Relaxed crystal structures

Li6UHf2N6 (P-31m), relaxed in r2SCAN:
{"group": "P-31m", "cell": {"a": 5.778, "c": 5.436}, "sites": [["U", "1a", 0, 0, 0], ["Hf", "2c", "1/3", "2/3", 0], ["N", "6k", 0.3408, 0, 0.223], ["Li", "6k", 0.3368, 0, 0.613]]}

MgScHfN3 (C2/m), relaxed in r2SCAN:
{"group": "C2/m", "cell": {"a": 5.512, "b": 9.513, "c": 5.485, "beta": 109.91}, "sites": [["Hf", "4g", 0, 0.1679, 0], ["Sc", "2b", 0, 0.5, 0], ["Sc", "2c", 0, 0, 0.5], ["Mg", "4h", 0, 0.3354, 0.5], ["N", "4i", 0.2384, 0, 0.2435], ["N", "8j", 0.2516, 0.3333, 0.2389]]}

Sr3ThHf2N6 (C2/m), relaxed in r2SCAN:
{"group": "C2/m", "cell": {"a": 6.023, "b": 10.427, "c": 6.278, "beta": 108.57}, "sites": [["Hf", "4g", 0, 0.1662, 0], ["Th", "2b", 0, 0.5, 0], ["Sr", "2c", 0, 0, 0.5], ["Sr", "4h", 0, 0.33, 0.5], ["N", "4i", 0.2129, 0, 0.2012], ["N", "8j", 0.2439, 0.3234, 0.2012]]}

Li32ScHf15N31 (Cm), relaxed in r2SCAN:
{"group": "Cm", "cell": {"a": 22.495, "b": 12.994, "c": 5.428, "beta": 90.02}, "sites": [["Sc", "2a", 0.913, 0, 0.988], ["Hf", "2a", 0.1666, 0, 0.0037], ["Hf", "2a", 0.4162, 0, -0.0033], ["Hf", "2a", 0.6671, 0, -0.0001], ["Hf", "4b", 0.0431, 0.1316, 0.981], ["Hf", "4b", 0.292, 0.125, -0.0006], ["Hf", "4b", 0.5414, 0.1233, 0.0018], ["Hf", "4b", 0.7925, 0.1245, 0.002], ["Hf", "4b", 0.9166, 0.248, 0.0007], ["Hf", "4b", 0.1681, 0.2507, 0.0033], ["N", "2a", 0.25, 0, 0.2213], ["N", "2a", 0.5003, 0, 0.2214], ["N", "2a", 0.75, 0, 0.2221], ["N", "4b", 0.1249, 0.1249, 0.2203], ["N", "4b", 0.3749, 0.1245, 0.2207], ["N", "4b", 0.6251, 0.125, 0.2218], ["N", "4b", 0.8745, 0.1272, 0.2217], ["N", "4b", 0.0004, 0.2499, 0.2196], ["N", "4b", 0.2497, 0.2495, 0.2222], ["N", "2a", 0.0824, 0, 0.7814], ["N", "2a", 0.3334, 0, 0.7781], ["N", "2a", 0.5833, 0, 0.7788], ["N", "2a", 0.8321, 0, 0.7785], ["N", "4b", 0.2084, 0.1252, 0.7786], ["N", "4b", 0.4586, 0.1241, 0.7776], ["N", "4b", 0.708, 0.1253, 0.7791], ["N", "4b", 0.9597, 0.1265, 0.7803], ["N", "4b", 0.0832, 0.2496, 0.7768], ["N", "4b", 0.3333, 0.25, 0.7785], ["Li", "2a", -0.0015, 0, 0.6365], ["Li", "2a", 0.2499, 0, 0.6179], ["Li", "2a", 0.5001, 0, 0.6162], ["Li", "2a", 0.7503, 0, 0.6168], ["Li", "4b", 0.1266, 0.125, 0.613], ["Li", "4b", 0.3752, 0.1255, 0.6165], ["Li", "4b", 0.625, 0.1256, 0.6169], ["Li", "4b", 0.8746, 0.125, 0.6163], ["Li", "4b", -0.0006, 0.2532, 0.6123], ["Li", "4b", 0.2501, 0.2504, 0.6175], ["Li", "2a", 0.0838, 0, 0.3834], ["Li", "2a", 0.3335, 0, 0.3828], ["Li", "2a", 0.584, 0, 0.3849], ["Li", "2a", 0.8348, 0, 0.3809], ["Li", "4b", 0.2092, 0.1248, 0.3832], ["Li", "4b", 0.4576, 0.1239, 0.3813], ["Li", "4b", 0.7085, 0.1244, 0.3849], ["Li", "4b", 0.9573, 0.1278, 0.3843], ["Li", "4b", 0.083, 0.2484, 0.3803], ["Li", "4b", 0.3333, 0.2492, 0.3833]]}
